Relaxed structures from a DFT study of Ruddlesden-Popper Sr2TiO4 with 4 Ba for Sr in 4 formula units; lowest arrangement found, stress-free

They can include metastable forms, forms that only their symmetry keeps from distorting, and reference structures, such as a clean host or a free molecule. Many lattices were held, and may come from another functional. Learned potentials proposed many of the starting structures, and made any amorphous part.

A crystal, started in the Ruddlesden–Popper n = 1 structure (BaSrTiO4), relaxed in PBEsol with the lattice free:
{"group": "P4/nmm", "origin": 2, "cell": {"a": 3.929, "c": 12.859}, "sites": [["Ba", "2c", 0.25, 0.25, 0.6084], ["O", "2c", 0.25, 0.25, 0.0878], ["O", "2c", 0.25, 0.25, 0.395], ["O", "4f", 0.25, 0.75, 0.2396], ["Sr", "2c", 0.25, 0.25, 0.8976], ["Ti", "2c", 0.25, 0.25, 0.2397]]}

A crystal, started in the Ruddlesden–Popper n = 1 structure (BaSrTiO4), relaxed in r2SCAN+rVV10 with the lattice free:
{"group": "P4/nmm", "origin": 2, "cell": {"a": 3.937, "c": 12.928}, "sites": [["Ba", "2c", 0.25, 0.25, 0.6079], ["O", "2c", 0.25, 0.25, 0.0881], ["O", "2c", 0.25, 0.25, 0.3941], ["O", "4f", 0.25, 0.75, 0.2392], ["Sr", "2c", 0.25, 0.25, 0.8979], ["Ti", "2c", 0.25, 0.25, 0.2393]]}

A crystal, started in the Ruddlesden–Popper n = 1 structure (BaSrTiO4), relaxed in LDA with the lattice free:
{"group": "P4/nmm", "origin": 2, "cell": {"a": 3.892, "c": 12.738}, "sites": [["Ba", "2c", 0.25, 0.25, 0.608], ["O", "2c", 0.25, 0.25, 0.0874], ["O", "2c", 0.25, 0.25, 0.3952], ["O", "4f", 0.25, 0.75, 0.2396], ["Sr", "2c", 0.25, 0.25, 0.8976], ["Ti", "2c", 0.25, 0.25, 0.2397]]}
